Relaxed surfaces of LiAl5Sb4Te2 (C2)

Miller indices refer to the conventional cell with roughly a = 13.9 Å, b = 6.2 Å, c = 8.8 Å, beta = 108.4°. A slab's termination, or an adsorbate's site, needn't be the most stable one. Unless it was free, the lattice is the bulk crystal's, which may come from another functional.

A (100) slab (10 Al, 2 Li, 8 Sb and 4 Te atoms), relaxed in r2SCAN+rVV10 with the first 8 atoms held:
24
Lattice="6.1627 0 0 0 8.7173 0 0 0 25.2472" pbc="T T F"
Al 6.114 0.028 11.406
Al 0.051 4.333 11.464
Sb 1.52 6.553 11.494
Sb 1.509 2.16 11.583
Li 3.135 2.176 13.683
Te 4.657 4.398 13.665
Al 3.058 6.535 13.683
Te 4.657 8.671 13.701
Te 1.77 2.276 6.983
Te 1.706 6.437 7.049
Li 0.288 0.026 7.328
Al 0.459 4.321 7.779
Sb 4.585 0.013 9.238
Al 3.083 6.59 9.324
Al 2.973 2.103 9.375
Sb 4.539 4.333 9.39
Sb 1.423 2.169 15.74
Sb 1.49 6.525 15.845
Al 6.123 0 16.01
Al 6.116 4.336 15.994
Al 3.375 2.167 17.438
Al 3.506 6.531 17.527
Sb 4.712 4.32 18.249
Sb 4.712 0.019 18.263

A (10-2) slab (25 Al, 5 Li, 20 Sb and 10 Te atoms), relaxed in r2SCAN+rVV10:
60
Lattice="6.1627 0 0 0 26.0982 0 0 0 23.0829" pbc="T T F"
Te 1.804 26.077 6.722
Sb 1.223 4.252 6.808
Sb 1.297 8.804 6.844
Sb 1.457 17.415 6.963
Sb 1.407 21.761 6.96
Te 1.549 13.063 7.239
Li 2.792 6.475 7.326
Al 2.689 2.337 7.657
Al 2.796 23.902 7.67
Al 2.72 10.64 7.82
Al 2.681 19.622 7.789
Al 2.745 15.332 7.856
Li 0.243 0.051 8.987
Al 0.13 4.316 9.178
Sb 4.739 2.143 9.289
Te 4.745 6.565 9.33
Al 0.279 8.678 9.262
Al 0.209 17.346 9.348
Te 4.802 19.549 9.339
Al 0.093 21.858 9.314
Sb 4.763 24.031 9.352
Sb 4.756 10.797 9.475
Al 0.052 13.004 9.473
Sb 4.753 15.23 9.486
Al 3.226 2.267 11.414
Al 3.13 23.866 11.43
Te 1.644 0.04 11.465
Sb 1.608 4.386 11.485
Al 3.237 6.53 11.541
Li 3.243 19.579 11.541
Sb 1.606 21.706 11.504
Sb 1.608 8.674 11.598
Te 1.644 13.021 11.618
Sb 1.606 17.452 11.579
Al 3.226 10.793 11.668
Al 3.13 15.293 11.653
Al 0.052 0.056 13.61
Sb 4.756 2.263 13.608
Sb 4.753 23.928 13.597
Sb 4.763 15.127 13.731
Te 4.802 19.609 13.743
Al 0.209 21.813 13.735
Al 0.279 4.382 13.821
Te 4.745 6.495 13.753
Sb 4.739 10.918 13.794
Al 0.093 17.3 13.768
Al 0.13 8.744 13.904
Li 0.243 13.009 14.096
Al 2.745 23.826 15.227
Al 2.72 2.42 15.263
Al 2.681 19.536 15.293
Al 2.689 10.724 15.426
Al 2.796 15.257 15.413
Te 1.549 -0.002 15.844
Li 2.792 6.586 15.757
Sb 1.407 17.398 16.123
Sb 1.457 21.744 16.12
Sb 1.297 4.256 16.238
Sb 1.223 8.809 16.274
Te 1.804 13.081 16.361

A (111) slab (15 Al, 3 Li, 12 Sb and 6 Te atoms), relaxed in r2SCAN+rVV10 with the first 12 atoms held:
36
Lattice="7.5365 0 0 0.0027 10.6757 0 0 0 25.2948" pbc="T T F"
Sb 4.985 4.451 11.496
Sb 0.01 8.003 11.535
Te 2.501 0.833 11.559
Li 2.498 3.526 11.603
Al 5.056 7.067 11.612
Al 7.48 10.663 11.591
Al 6.225 3.561 13.643
Al 1.271 7.13 13.727
Sb 3.789 8.032 13.744
Al 3.871 0.052 13.775
Sb 6.357 0.921 13.767
Te 1.249 4.462 13.798
Sb 0.238 7.932 6.879
Sb 2.693 0.784 7.05
Te 5.085 4.28 7.1
Li 5.252 7 7.364
Al 0.42 10.327 7.733
Al 2.821 3.28 7.85
Al 1.156 7.181 9.173
Al 6.322 3.634 9.332
Al 3.795 10.673 9.315
Sb 6.306 0.928 9.404
Sb 1.248 4.544 9.452
Te 3.766 8.003 9.46
Sb 2.369 0.912 15.818
Sb 4.981 4.478 15.85
Al 2.485 3.548 16.031
Al 4.96 7.131 15.969
Te 7.538 8.011 15.952
Li 7.361 0.091 16.168
Al 4.045 10.536 17.48
Al 6.598 3.378 17.583
Al 1.701 6.782 17.56
Sb 3.957 7.989 18.3
Sb 1.406 4.298 18.392
Te 6.152 0.994 18.55

A (100) slab (20 Al, 4 Li, 16 Sb and 8 Te atoms), relaxed in r2SCAN+rVV10:
48
Lattice="8.7173 0 0 0 12.3253 0 0 0 27.3652" pbc="T T F"
Te 2.243 4.438 6.973
Te 6.443 4.545 7.099
Li 0.028 5.865 7.347
Al 4.285 5.649 7.815
Sb 8.713 1.529 9.024
Sb 4.33 1.475 9.092
Sb 0.027 7.806 9.199
Al 6.499 2.969 9.304
Al 2.185 3.054 9.333
Sb 4.3 7.825 9.378
Al 6.583 9.049 9.85
Al 2.086 9.222 9.956
Al 8.713 0.238 11.3
Al 4.328 0.237 11.374
Sb 6.54 4.651 11.428
Al 0.01 6.183 11.378
Sb 2.157 4.671 11.485
Al 4.332 6.124 11.537
Sb 6.513 10.99 11.561
Sb 2.161 11.072 11.709
Te 8.663 7.728 13.641
Te 4.411 1.625 13.711
Te 8.658 1.625 13.654
Li 2.176 3.156 13.683
Al 6.535 3.228 13.683
Te 4.406 7.728 13.725
Li 2.176 9.248 13.683
Al 6.535 9.357 13.683
Sb 2.191 11.072 15.657
Al 0.02 6.124 15.828
Sb 6.556 10.99 15.804
Sb 2.195 4.671 15.88
Sb 6.53 4.651 15.937
Al 0.024 0.237 15.992
Al 4.342 6.183 15.988
Al 4.356 0.238 16.065
Al 2.266 9.222 17.41
Al 6.486 9.049 17.516
Al 2.167 3.054 18.032
Sb 0.052 7.825 17.987
Al 6.57 2.969 18.061
Sb 4.325 7.806 18.166
Sb 0.022 1.475 18.273
Sb 4.357 1.529 18.341
Al 0.067 5.649 19.551
Li 4.324 5.865 20.018
Te 6.627 4.545 20.266
Te 2.109 4.438 20.393
